Relaxed structures from a DFT study of N in place of O at the 180° domain wall on (11-20) in R3c LiNbO3

They can include metastable forms and reference structures, such as a clean host or a free molecule. Learned potentials proposed many of the starting structures, and made any amorphous part.

The defect with the wall at one place (Li44NNb44O131, charge -1), relaxed in r2SCAN+rVV10:
220
Lattice="9.2254 2.9541 0 -9.2254 5.9081 0 4.6119 1.4767 28.1051" pbc="T T T"
O -1.588 2.269 0.302
O -6.202 5.219 0.307
O -1.601 7.853 0.329
O 3.034 4.907 0.356
O 3.13 2.054 0.627
O -1.484 5.007 0.631
Nb 4.086 3.545 1.241
Nb -0.563 6.538 1.212
Nb -2.821 3.515 1.304
Li 0.165 3.591 1.334
Li 7.028 3.573 1.27
Nb -7.43 6.468 1.31
Li -4.43 6.528 1.329
Li 2.395 6.533 1.298
O 5.453 4.994 1.972
O 0.832 7.948 1.965
O 5.43 2.275 2.219
O 0.819 5.234 2.22
O 0.865 1.939 2.272
O -3.748 4.892 2.275
O -1.437 3.401 2.832
O -6.05 6.356 2.832
O 3.166 3.763 2.932
O -1.449 6.717 2.929
O 7.766 3.517 3.156
O 3.153 6.471 3.163
Nb -0.536 2.038 3.823
Li 2.473 2.085 3.816
Nb -5.146 4.99 3.826
Li -2.13 5.038 3.807
Nb 1.753 4.99 3.819
Li 4.742 4.981 3.846
Nb -2.847 7.943 3.834
Li 0.132 7.928 3.842
O 0.862 3.492 4.513
O -3.75 6.45 4.514
O 0.86 0.775 4.741
O -3.753 3.731 4.743
O 5.505 3.399 4.837
O 0.892 6.354 4.84
O 3.2 4.879 5.392
O -1.415 7.833 5.389
O -1.443 2.256 5.476
O -6.055 5.212 5.477
O 3.167 2.019 5.707
O -1.445 4.974 5.706
Nb -2.841 3.514 6.39
Li 0.168 3.549 6.4
Nb 4.069 3.522 6.369
Li 7.051 3.51 6.367
Nb -7.454 6.468 6.388
Li -4.45 6.506 6.404
Nb -0.537 6.471 6.37
Li 2.439 6.463 6.363
O 5.47 4.986 7.059
O 0.856 7.942 7.059
O 5.474 2.272 7.294
O 0.858 5.226 7.295
O 0.873 1.919 7.389
O -3.74 4.872 7.389
O -1.438 3.41 7.944
O -6.051 6.364 7.945
O 3.138 3.75 8.008
O -1.473 6.705 8.006
O 7.76 3.51 8.249
O 3.146 6.464 8.249
Nb -0.517 2.033 8.914
Li 2.488 2.09 8.881
Nb -5.132 4.987 8.917
Li -2.128 5.045 8.881
Li 4.737 5.05 8.919
Li 0.124 8.004 8.92
Nb 6.394 2.055 8.962
Nb 1.783 5.009 8.966
O 0.828 3.523 9.592
O -3.784 6.476 9.591
O 5.35 3.416 9.876
O 9.942 3.738 9.915
O 0.738 6.37 9.877
O 5.328 6.692 9.915
O 3.068 4.859 10.504
O 7.659 5.179 10.543
O -1.545 7.812 10.505
O 3.045 8.135 10.545
O 2.955 2.119 10.831
O -1.657 5.071 10.829
Li 1.303 3.547 11.545
Li 8.272 3.543 11.508
Nb -2.604 3.583 11.466
Nb 4.309 3.598 11.511
Nb -7.22 6.54 11.469
Li -3.306 6.501 11.54
Li 3.66 6.497 11.506
Nb -0.305 6.554 11.511
O 5.251 5.085 12.169
O 0.639 8.039 12.171
O 0.646 1.889 12.417
O -3.965 4.845 12.413
O 5.228 2.227 12.469
O 0.614 5.184 12.471
O 2.915 3.719 13.03
O -1.698 6.672 13.031
O -1.691 3.367 13.13
O -6.303 6.32 13.133
O 7.545 3.61 13.368
O 2.934 6.565 13.368
Li 3.618 2.085 14.028
Li -0.989 5.038 14.027
Nb 2.025 5.076 14.042
Nb -2.589 8.029 14.042
Li 5.964 5.081 14.056
Nb 8.945 5.065 14.064
Li 1.35 8.037 14.055
Nb 4.336 8.019 14.055
O 0.616 3.627 14.71
O -3.997 6.578 14.71
O 5.23 3.386 14.931
O 0.621 6.345 14.938
O 9.82 3.718 15.036
O 5.218 6.673 15.031
O 7.518 5.192 15.602
O 2.912 8.141 15.604
O 2.919 4.863 15.679
O -1.694 7.812 15.681
O 2.919 2.151 15.921
O -1.683 5.099 15.925
Li 1.336 3.57 16.6
Nb 4.347 3.566 16.597
Li 8.247 3.581 16.605
Li -3.284 6.518 16.606
Nb -0.264 6.529 16.601
Li 3.653 6.54 16.599
Nb 6.647 6.548 16.612
Nb 2.046 9.491 16.613
O 5.231 5.087 17.247
O 0.611 8.05 17.258
O 9.832 4.856 17.496
O 5.238 7.802 17.485
O 5.238 2.241 17.573
O 0.62 5.194 17.581
O 2.929 3.715 18.16
O 7.551 6.331 18.242
O -1.683 6.663 18.163
O 2.898 9.322 18.244
O 7.527 3.617 18.511
O 2.908 6.582 18.487
Li 5.967 4.995 19.121
Li 3.657 2.073 19.173
Li -0.952 5.042 19.16
Nb 2.051 5.05 19.158
Nb 8.969 5.032 19.164
Nb -2.576 7.977 19.177
Li 1.366 8.003 19.154
Nb 4.38 7.952 19.191
O 0.626 3.615 19.806
O -3.984 6.596 19.816
O 5.231 3.379 20.073
O 9.866 3.705 20.146
O 0.627 6.334 20.066
N 5.254 6.647 20.176
O 7.596 5.168 20.748
O 2.928 8.152 20.734
O 2.929 4.855 20.809
O -1.67 7.818 20.812
O 2.921 2.142 21.066
O -1.654 5.102 21.074
Nb 6.595 6.523 21.592
Li 1.357 3.568 21.714
Nb 4.36 3.579 21.73
Li 8.283 3.559 21.726
Li -3.266 6.519 21.723
Nb -0.255 6.518 21.72
Li 3.631 6.534 21.716
Nb 2.051 9.48 21.726
O 5.247 5.068 22.427
O 0.624 8.053 22.383
O 9.852 4.853 22.637
O 5.221 2.218 22.712
O 0.627 5.186 22.708
O 5.263 7.819 22.684
O 2.918 3.725 23.28
O -1.69 6.678 23.278
O 7.533 6.313 23.41
O 2.933 9.298 23.39
O 7.552 3.604 23.614
O 2.93 6.581 23.613
Nb 8.882 5.159 24.219
Li 3.658 2.129 24.275
Li -0.994 5.079 24.264
Nb 2.04 5.069 24.279
Li 5.93 5.064 24.286
Nb -2.577 8.019 24.271
Li 1.288 8.005 24.282
Nb 4.339 8.03 24.285
O 0.642 3.621 24.953
O -3.986 6.57 24.964
O 5.237 3.37 25.19
O 0.619 6.321 25.188
O 9.819 3.738 25.299
O 5.218 6.672 25.312
O 2.966 4.853 25.909
O 7.537 5.182 25.874
O -1.657 7.793 25.909
O 2.917 8.139 25.86
O 12.171 5.1 26.155
O 7.553 8.04 26.16
Nb 11.169 3.613 26.728
Li 1.358 3.549 26.816
Li 8.216 3.549 26.763
Li -3.259 6.494 26.82
Li 3.615 6.506 26.787
Nb 6.612 6.546 26.812
Nb 4.324 3.576 26.862
Nb -0.296 6.534 26.86
O 5.262 5.073 27.501
O 0.641 8.026 27.494
O 5.358 2.225 27.779
O 9.983 4.876 27.833
O 0.741 5.178 27.778
O 5.367 7.82 27.831

The defect with the wall at one place (Li44NNb44O131, charge -1), relaxed in r2SCAN+rVV10:
220
Lattice="9.2254 2.9541 0 -9.2254 5.9081 0 4.6119 1.4767 28.1051" pbc="T T T"
O -1.564 2.249 0.284
O 3.058 4.895 0.33
O -6.176 5.209 0.284
O -1.554 7.849 0.33
O 3.155 2.046 0.611
O -1.452 5 0.617
Nb 4.095 3.542 1.24
Nb -0.514 6.497 1.243
Nb -2.776 3.508 1.341
Li 0.194 3.565 1.338
Li 7.06 3.572 1.291
Nb -7.419 6.474 1.298
Li -4.422 6.522 1.323
Li 2.446 6.532 1.285
O 5.474 4.977 1.954
O 0.863 7.938 1.954
O 5.456 2.27 2.2
O 0.844 5.229 2.2
O 0.889 1.931 2.252
O -3.721 4.887 2.252
O -1.403 3.379 2.813
O -6.024 6.351 2.805
O 3.183 3.752 2.918
O -1.428 6.705 2.921
O 3.174 6.458 3.144
O 7.791 3.496 3.159
Nb 6.38 2.043 3.83
Li 2.488 2.06 3.822
Nb -5.141 4.99 3.824
Li -2.107 5.02 3.811
Nb 1.771 5.002 3.83
Li 4.764 4.987 3.829
Li 0.176 7.949 3.847
Nb -0.492 1.995 3.864
O 0.875 3.504 4.497
O -3.739 6.447 4.497
O 0.892 0.794 4.737
O -3.734 3.722 4.706
O 5.505 3.396 4.821
O 0.891 6.347 4.833
O 3.197 4.895 5.39
O -6.056 5.201 5.439
O -1.423 7.84 5.398
O -1.426 2.262 5.465
O 3.185 2.034 5.698
O -1.433 4.976 5.707
Li 0.139 3.54 6.381
Nb 4.066 3.541 6.372
Nb -2.865 3.558 6.382
Li 7.064 3.55 6.381
Li -4.477 6.507 6.41
Nb -0.553 6.495 6.382
Li 2.448 6.498 6.364
Nb 1.804 0.583 6.464
O 5.491 4.981 7.035
O 0.867 7.926 7.046
O 5.492 2.274 7.283
O -3.752 4.901 7.319
O 0.85 5.194 7.292
O 0.87 1.934 7.373
O -1.434 3.409 7.939
O -6.033 6.358 7.894
O 3.185 3.736 8.03
O -1.435 6.689 8.035
O 7.799 3.506 8.278
O 3.128 6.444 8.251
Li 2.51 2.048 8.947
Nb -0.556 2.076 8.943
Nb 6.36 2.071 8.942
Nb 1.744 5.019 8.935
Li 4.754 4.983 8.915
Li 0.148 7.98 8.945
Nb -5.123 4.924 8.991
Li -2.138 5.024 8.953
O 0.868 3.497 9.606
O -3.773 6.493 9.59
O 10.096 3.743 9.845
N 5.467 6.711 9.818
O 5.481 3.406 9.936
O 0.867 6.354 9.937
O 3.157 4.871 10.517
O -1.435 7.84 10.516
O 7.806 5.21 10.604
O 3.141 8.181 10.583
O 3.189 2.025 10.853
O -1.418 4.983 10.853
Nb 6.341 6.498 11.427
Li 0.132 3.553 11.516
Nb 4.072 3.568 11.508
Li 7.062 3.56 11.513
Nb 10.983 3.555 11.492
Li -4.466 6.507 11.499
Nb -0.548 6.508 11.503
Li 2.442 6.503 11.505
O 5.479 4.953 12.168
O 0.872 7.938 12.165
O 5.492 2.253 12.425
O 0.884 5.225 12.427
O 0.884 1.939 12.498
O -3.735 4.901 12.512
O -1.392 3.41 13.094
O -6.044 6.355 13.065
O 3.178 3.73 13.169
O -1.428 6.689 13.167
O 7.798 3.493 13.396
O 3.184 6.45 13.394
Li -2.163 4.989 14.035
Nb 8.679 5.023 14.042
Nb 4.097 7.963 14.013
Li 2.448 2.041 14.056
Nb 6.391 2.046 14.058
Nb 1.78 4.995 14.064
Li 4.814 5.034 14.061
Li 0.179 7.994 14.069
O 0.879 3.504 14.741
O -3.741 6.466 14.738
O 10.116 3.748 14.972
O 5.492 6.699 14.98
O 5.505 3.403 15.075
O 0.891 6.354 15.075
O 3.192 4.888 15.637
O -1.421 7.839 15.639
O 7.774 5.223 15.704
O 3.173 8.189 15.686
O 3.174 2.035 15.939
O -1.443 4.984 15.937
Nb 4.116 3.521 16.591
Li 0.157 3.567 16.599
Li 7.12 3.566 16.566
Li -4.461 6.522 16.591
Nb -0.498 6.471 16.589
Li 2.52 6.527 16.559
Nb 6.415 6.481 16.631
Nb 1.813 9.419 16.612
O 5.466 4.998 17.281
O 0.859 7.946 17.275
O 5.36 2.256 17.603
O 10.003 4.883 17.562
O 0.744 5.207 17.604
O 5.385 7.844 17.566
O 3.077 3.697 18.232
O 7.71 6.324 18.196
O -1.535 6.65 18.233
O 3.099 9.278 18.198
O 7.6 3.589 18.518
O 2.988 6.543 18.516
Nb 2.03 5.056 19.137
Nb -2.583 8.008 19.136
Li 3.682 2.061 19.183
Li -0.925 5.011 19.185
Li 5.947 5.027 19.223
Nb 8.953 5.08 19.17
Li 1.33 7.982 19.218
Nb 4.329 8.041 19.183
O 0.666 3.604 19.857
O -3.946 6.561 19.86
O 5.289 3.368 20.101
O 0.677 6.322 20.102
O 9.863 3.704 20.168
O 5.251 6.66 20.168
O 7.555 5.195 20.72
O 2.941 8.148 20.723
O 2.949 4.838 20.815
O -1.661 7.794 20.815
O 2.956 2.127 21.051
O -1.655 5.082 21.051
Li 1.37 3.608 21.735
Nb 4.352 3.599 21.73
Li 8.259 3.566 21.698
Li 3.65 6.515 21.699
Nb 6.655 6.547 21.705
Li -3.241 6.561 21.74
Nb -0.264 6.556 21.729
Nb 2.038 9.505 21.71
O 5.252 5.098 22.401
O 0.64 8.051 22.403
O 9.867 4.863 22.634
O 5.254 7.818 22.635
O 5.222 2.24 22.72
O 0.611 5.193 22.722
O 2.917 3.718 23.275
O -1.696 6.672 23.273
O 7.556 6.338 23.368
O 2.943 9.291 23.368
O 7.559 3.622 23.596
O 2.946 6.575 23.596
Li 3.675 2.133 24.259
Li 5.946 5.042 24.289
Li -0.942 5.09 24.26
Nb 2.042 5.08 24.267
Nb 8.953 5.085 24.274
Nb -2.563 8.032 24.276
Li 1.328 7.995 24.296
Nb 4.341 8.039 24.272
O -3.965 6.56 24.947
O 0.648 3.605 24.95
O 5.254 3.362 25.181
O 0.642 6.314 25.183
O 9.851 3.721 25.28
O 5.239 6.674 25.28
O 7.551 5.182 25.838
O 2.938 8.137 25.837
O 2.982 4.843 25.894
O -1.631 7.793 25.893
O 12.19 5.082 26.139
O 7.582 8.036 26.143
Li 1.383 3.545 26.823
Li 8.247 3.537 26.771
Nb 11.237 3.604 26.795
Li -3.22 6.497 26.809
Li 3.625 6.501 26.774
Nb 6.622 6.558 26.794
Nb 4.333 3.578 26.86
Nb -0.26 6.509 26.878
O 5.285 5.068 27.483
O 0.672 8.022 27.48
O 5.38 2.217 27.761
O 10.003 4.855 27.808
O 0.781 5.175 27.776
O 5.393 7.811 27.806

The defect with the wall at one place (Li44NNb44O131, charge -1), relaxed in r2SCAN+rVV10:
220
Lattice="9.2254 2.9541 0 -9.2254 5.9081 0 4.6119 1.4767 28.1051" pbc="T T T"
O -1.585 2.255 0.291
O 3.039 4.893 0.332
O -6.197 5.209 0.291
O -1.57 7.848 0.335
O 3.139 2.044 0.62
O -1.474 4.998 0.617
Nb 4.081 3.541 1.241
Nb -0.527 6.489 1.245
Nb -2.816 3.512 1.308
Li 0.181 3.567 1.331
Li 7.038 3.572 1.292
Nb -7.424 6.462 1.313
Li -4.433 6.524 1.336
Li 2.429 6.524 1.291
O 5.455 4.985 1.959
O 0.843 7.937 1.961
O 5.444 2.274 2.206
O 0.831 5.225 2.205
O 0.873 1.932 2.262
O -3.739 4.885 2.261
O -1.428 3.391 2.817
O -6.039 6.342 2.818
O 3.166 3.747 2.919
O -1.447 6.702 2.918
O 7.777 3.506 3.15
O 3.165 6.457 3.153
Nb -0.532 2.028 3.829
Li 2.478 2.064 3.811
Nb -5.142 4.976 3.839
Li -2.141 5.02 3.815
Nb 1.765 4.99 3.838
Li 4.755 4.987 3.846
Nb -2.849 7.947 3.836
Li 0.138 7.94 3.845
O 0.859 3.495 4.506
O -3.752 6.45 4.503
O 0.867 0.779 4.728
O -3.742 3.737 4.734
O 5.502 3.398 4.824
O 0.89 6.353 4.821
O 3.196 4.874 5.378
O -1.415 7.829 5.377
O -1.452 2.246 5.461
O -6.06 5.203 5.466
O 3.169 2.015 5.697
O -1.442 4.972 5.696
Nb 1.76 0.576 6.4
Nb -2.835 3.517 6.407
Nb 4.068 3.513 6.376
Li 7.053 3.507 6.367
Li 0.155 3.551 6.418
Li -4.459 6.506 6.4
Nb -0.542 6.466 6.375
Li 2.435 6.465 6.369
O 5.458 4.987 7.047
O 0.848 7.944 7.047
O 5.468 2.274 7.282
O 0.859 5.237 7.283
O 0.863 1.924 7.374
O -3.747 4.879 7.376
O -1.444 3.407 7.922
O -6.058 6.363 7.932
O 3.125 3.745 7.997
O -1.483 6.699 7.999
O 7.748 3.506 8.239
O 3.145 6.464 8.24
Li 2.458 2.081 8.886
Nb -5.135 4.984 8.917
Li -2.129 5.031 8.884
Li 4.74 5.059 8.919
Li 0.13 8.019 8.912
Nb -0.535 2.019 8.954
Nb 6.392 2.059 8.961
Nb 1.779 5.015 8.969
O 0.81 3.534 9.58
O -3.792 6.48 9.583
O 5.34 3.418 9.861
O 9.932 3.757 9.887
O 0.733 6.38 9.866
O 5.335 6.7 9.893
O 3.058 4.865 10.495
O 7.633 5.179 10.539
O -1.556 7.812 10.503
O 3.04 8.131 10.536
O 2.95 2.127 10.818
O -1.647 5.073 10.824
Li 1.298 3.545 11.532
Li 8.254 3.545 11.526
Nb -2.628 3.617 11.492
Nb 4.31 3.586 11.505
Nb -7.197 6.538 11.497
Li -3.326 6.502 11.54
Li 3.651 6.5 11.513
Nb -0.305 6.554 11.506
O 5.25 5.077 12.151
O 0.635 8.045 12.155
O 0.63 1.887 12.396
O -3.957 4.833 12.393
O 5.242 2.236 12.46
O 0.626 5.192 12.469
O 2.925 3.718 13.031
O -1.684 6.665 13.036
O -1.674 3.352 13.127
O -6.331 6.362 13.128
O 7.541 3.602 13.4
O 2.925 6.574 13.373
Li 3.65 2.055 14.049
Li -0.969 5.025 14.033
Li 5.989 5.018 14.019
Nb 2.033 5.064 14.042
Li 1.379 8.029 14.041
Nb 8.958 5.043 14.051
Nb 4.378 7.938 14.116
Nb -2.594 7.989 14.065
O 0.625 3.619 14.695
O -3.982 6.596 14.709
O 0.639 6.345 14.95
O 5.242 3.385 14.956
O 9.86 3.712 15.039
N 5.259 6.653 15.083
O 7.593 5.16 15.637
O 2.923 8.143 15.622
O 2.922 4.844 15.688
O -1.675 7.806 15.696
O 2.931 2.139 15.947
O -1.638 5.096 15.957
Nb 6.635 6.522 16.518
Li 1.356 3.574 16.594
Nb 4.363 3.58 16.615
Li 8.281 3.555 16.607
Li -3.265 6.521 16.601
Nb -0.25 6.525 16.606
Li 3.646 6.521 16.606
Nb 2.05 9.486 16.609
O 5.236 5.07 17.311
O 0.619 8.057 17.272
O 9.861 4.864 17.517
O 5.228 2.224 17.597
O 0.634 5.194 17.593
O 5.276 7.831 17.565
O 2.924 3.717 18.174
O -1.681 6.668 18.174
O 7.522 6.295 18.29
O 2.926 9.291 18.267
O 7.553 3.599 18.504
O 2.934 6.579 18.502
Li -1.005 5.032 19.148
Nb 8.931 5.104 19.131
Li 3.645 2.097 19.164
Nb 2.048 5.059 19.164
Li 5.967 5.083 19.159
Nb -2.568 8.003 19.159
Li 1.317 8.035 19.171
Nb 4.357 8.013 19.168
O 0.62 3.639 19.83
O -4.003 6.586 19.846
O 5.233 3.395 20.072
O 0.619 6.349 20.07
O 9.821 3.745 20.176
O 5.216 6.673 20.185
O 2.905 8.151 20.741
O 2.928 4.872 20.815
O 7.53 5.191 20.759
O -1.693 7.814 20.815
O 2.918 2.154 21.057
O -1.696 5.096 21.059
Li 1.34 3.582 21.726
Nb 4.348 3.584 21.718
Li 8.267 3.58 21.7
Li -3.273 6.534 21.73
Nb -0.27 6.536 21.717
Li 3.647 6.538 21.719
Nb 6.651 6.529 21.723
Nb 2.016 9.496 21.692
O 5.226 5.1 22.401
O 0.606 8.054 22.392
O 9.837 4.873 22.649
O 5.222 7.819 22.643
O 5.215 2.237 22.708
O 0.601 5.189 22.708
O 2.905 3.726 23.273
O -1.709 6.679 23.275
O 7.532 6.352 23.392
O 2.913 9.297 23.371
O 7.535 3.628 23.605
O 2.92 6.58 23.605
Li 3.642 2.131 24.261
Li 5.915 5.045 24.294
Li -0.962 5.09 24.267
Nb 2.032 5.072 24.272
Nb 8.938 5.084 24.28
Nb -2.58 8.029 24.271
Li 1.309 8.001 24.281
Nb 4.314 8.049 24.269
O -3.988 6.571 24.947
O 0.629 3.614 24.953
O 5.23 3.364 25.182
O 0.616 6.319 25.181
O 9.83 3.722 25.29
O 5.214 6.684 25.288
O 7.528 5.182 25.849
O 2.915 8.138 25.847
O 2.962 4.844 25.898
O -1.652 7.799 25.9
O 12.17 5.085 26.146
O 7.557 8.042 26.146
Li 1.365 3.54 26.815
Li 8.227 3.546 26.777
Nb 11.222 3.6 26.803
Li -3.25 6.496 26.814
Li 3.616 6.5 26.77
Nb 6.603 6.558 26.793
Nb 4.323 3.57 26.864
Nb -0.29 6.528 26.861
O 5.263 5.069 27.485
O 0.652 8.023 27.488
O 5.365 2.221 27.773
O 9.986 4.859 27.813
O 0.75 5.175 27.77
O 5.373 7.814 27.814

The defect with the wall at one place (Li44NNb44O131, charge -1), relaxed in r2SCAN+rVV10:
220
Lattice="9.2254 2.9541 0 -9.2254 5.9081 0 4.6119 1.4767 28.1051" pbc="T T T"
O -1.585 2.256 0.289
O 3.033 4.895 0.335
O -6.197 5.209 0.289
O -1.576 7.85 0.338
O 3.142 2.047 0.622
O -1.473 5.001 0.619
Nb 4.078 3.55 1.238
Nb -0.531 6.498 1.241
Nb -2.813 3.513 1.309
Li 0.181 3.57 1.331
Li 7.036 3.575 1.292
Nb -7.418 6.463 1.318
Li -4.434 6.526 1.336
Li 2.427 6.527 1.291
O 5.459 4.984 1.96
O 0.847 7.936 1.961
O 5.442 2.273 2.211
O 0.829 5.225 2.21
O 0.879 1.934 2.256
O -3.734 4.887 2.256
O -1.423 3.389 2.813
O -6.033 6.337 2.816
O 3.175 3.751 2.927
O -1.437 6.705 2.928
O 7.778 3.499 3.154
O 3.168 6.45 3.158
Nb -0.526 2.025 3.828
Li 2.494 2.066 3.814
Nb -5.13 4.969 3.839
Li -2.124 5.019 3.824
Nb 1.763 4.99 3.833
Li 4.768 4.981 3.846
Nb -2.849 7.946 3.83
Li 0.147 7.931 3.842
O 0.871 3.488 4.503
O -3.741 6.444 4.502
O 0.878 0.765 4.717
O -3.728 3.727 4.73
O 5.506 3.388 4.838
O 0.894 6.343 4.836
O 3.194 4.874 5.401
O -1.416 7.83 5.401
O -1.436 2.24 5.452
O -6.043 5.199 5.459
O 3.188 2.015 5.705
O -1.421 4.972 5.708
Nb 1.765 0.582 6.391
Nb -2.83 3.527 6.415
Li 0.143 3.536 6.41
Nb 4.069 3.527 6.382
Li 7.067 3.529 6.374
Li -4.468 6.486 6.395
Nb -0.542 6.483 6.385
Li 2.452 6.485 6.378
O 5.486 4.969 7.052
O 0.876 7.928 7.051
O 0.887 1.928 7.344
O 5.485 2.247 7.297
O 0.881 5.214 7.299
O -3.724 4.879 7.359
O -1.409 3.375 7.909
O -6.026 6.339 7.915
O 3.17 3.715 8.035
O -1.439 6.666 8.039
O 7.785 3.476 8.257
O 3.184 6.441 8.259
Li 2.44 2.009 8.932
Nb -5.153 4.988 8.942
Li -2.145 4.958 8.936
Nb 1.775 4.988 8.945
Nb -2.843 7.942 8.94
Nb -0.53 2.001 8.967
Li 4.797 5.039 8.957
Li 0.199 7.996 8.958
O 0.839 3.521 9.601
O -3.766 6.462 9.607
O 10.09 3.783 9.811
O 5.483 6.718 9.831
O 5.483 3.397 9.932
O 0.874 6.351 9.945
O 3.175 4.891 10.503
O -1.447 7.838 10.511
O 3.116 8.176 10.543
O 7.732 5.222 10.55
O 3.152 2.04 10.785
O -1.453 4.981 10.814
Li 2.476 6.522 11.444
Nb 4.105 3.511 11.458
Li 0.107 3.587 11.474
Li 7.079 3.569 11.473
Li -4.485 6.538 11.494
Nb -0.508 6.478 11.463
Nb 6.382 6.517 11.543
Nb 11.036 3.547 11.573
O 5.444 4.999 12.127
O 0.82 7.954 12.133
O 0.7 1.95 12.405
O -3.891 4.91 12.402
O 5.353 2.273 12.458
O 0.732 5.213 12.475
O -6.206 6.395 13.028
O -1.558 3.373 13.061
O 3.067 3.695 13.105
O -1.546 6.643 13.11
O 7.555 3.59 13.424
O 2.939 6.557 13.392
Nb 2.01 5.03 14.013
Nb -2.62 7.955 14.035
Li 3.675 2.029 14.08
Li -0.938 4.994 14.067
Li 5.964 4.957 14.059
Nb 8.919 5.04 14.061
Nb 4.355 7.913 14.126
Li 1.354 7.964 14.086
O 0.642 3.601 14.705
O -3.97 6.578 14.709
O 5.275 3.361 14.992
O 9.873 3.7 15.018
O 0.671 6.32 14.986
N 5.27 6.633 15.063
O 7.6 5.171 15.625
O 2.925 8.152 15.598
O 2.923 4.823 15.701
O -1.678 7.783 15.705
O 2.945 2.129 15.948
O -1.63 5.081 15.958
Nb 6.628 6.536 16.532
Li 8.252 3.539 16.6
Li 1.354 3.603 16.595
Nb 4.35 3.602 16.615
Nb -0.263 6.545 16.606
Li 3.612 6.506 16.598
Li -3.269 6.553 16.602
Nb 2.038 9.499 16.603
O 5.237 5.082 17.318
O 0.619 8.065 17.276
O 9.863 4.868 17.509
O 5.212 2.235 17.619
O 0.616 5.203 17.616
O 5.276 7.834 17.553
O 2.913 3.712 18.186
O -1.692 6.664 18.184
O 7.522 6.292 18.287
O 2.923 9.283 18.257
O 7.553 3.599 18.503
O 2.933 6.577 18.5
Li -0.996 5.034 19.142
Nb 8.933 5.1 19.13
Li 3.646 2.097 19.154
Nb 2.038 5.06 19.159
Li 5.966 5.081 19.163
Nb -2.578 8.006 19.154
Li 1.319 8.034 19.168
Nb 4.353 8.014 19.163
O 0.612 3.633 19.835
O -4.012 6.582 19.848
O 5.231 3.401 20.079
O 0.617 6.355 20.077
O 9.821 3.742 20.172
O 5.215 6.674 20.18
O 2.904 8.152 20.738
O 2.916 4.872 20.818
O 7.527 5.191 20.756
O -1.704 7.813 20.818
O 2.916 2.151 21.056
O -1.698 5.095 21.058
Li 1.335 3.59 21.726
Nb 4.34 3.59 21.718
Li 8.257 3.577 21.699
Li -3.276 6.542 21.728
Nb -0.277 6.542 21.716
Li 3.638 6.536 21.716
Nb 6.648 6.53 21.72
Nb 2.015 9.496 21.691
O 5.22 5.105 22.401
O 0.601 8.06 22.392
O 9.836 4.875 22.648
O 5.221 7.822 22.643
O 5.208 2.243 22.712
O 0.593 5.195 22.711
O 2.897 3.727 23.274
O -1.717 6.68 23.277
O 7.53 6.352 23.391
O 2.911 9.298 23.372
O 7.532 3.63 23.606
O 2.917 6.582 23.606
Li 3.641 2.136 24.259
Li 5.909 5.046 24.291
Li -0.963 5.094 24.265
Nb 2.028 5.074 24.273
Nb 8.934 5.088 24.276
Nb -2.585 8.031 24.271
Li 1.303 8.002 24.279
Nb 4.311 8.052 24.266
O -3.991 6.572 24.949
O 0.625 3.615 24.954
O 5.227 3.367 25.182
O 0.614 6.322 25.181
O 9.828 3.725 25.291
O 5.212 6.686 25.289
O 2.959 4.844 25.898
O 7.527 5.183 25.852
O -1.654 7.8 25.899
O 2.915 8.139 25.85
O 12.169 5.086 26.148
O 7.556 8.042 26.147
Li 1.367 3.544 26.814
Li 8.22 3.545 26.777
Nb 11.217 3.602 26.797
Li -3.249 6.501 26.815
Li 3.61 6.498 26.77
Nb 6.597 6.559 26.787
Nb 4.325 3.569 26.867
Nb -0.291 6.529 26.863
O 5.26 5.072 27.486
O 0.649 8.026 27.489
O 5.367 2.223 27.774
O 9.986 4.862 27.818
O 0.751 5.176 27.77
O 5.373 7.817 27.819
